Relaxed surfaces of Y3Ga4 (Immm)

Miller indices refer to the conventional cell with roughly a = 4.2 Å, b = 4.1 Å, c = 18.1 Å. A slab's termination, or an adsorbate's site, needn't be the most stable one. Unless it was free, the lattice is the bulk crystal's, which may come from another functional.

A (001) slab (8 Ga and 6 Y atoms, net moment 0.8 μB), relaxed in r2SCAN:
14
Lattice="4.1044 0 0 0 4.2436 0 0 0 31.1364" pbc="T T F"
Y 0 2.122 7.776
Ga 2.052 0 8.35
Ga 0 0 9.817
Y 2.052 2.122 11.009
Ga 0 0 12.235
Ga 2.052 0 13.64
Y 0 2.122 14.402
Y 2.052 0 16.734
Ga 0 2.122 17.497
Ga 2.052 2.122 18.902
Y 0 0 20.128
Ga 2.052 2.122 21.32
Ga 0 2.122 22.787
Y 2.052 0 23.361
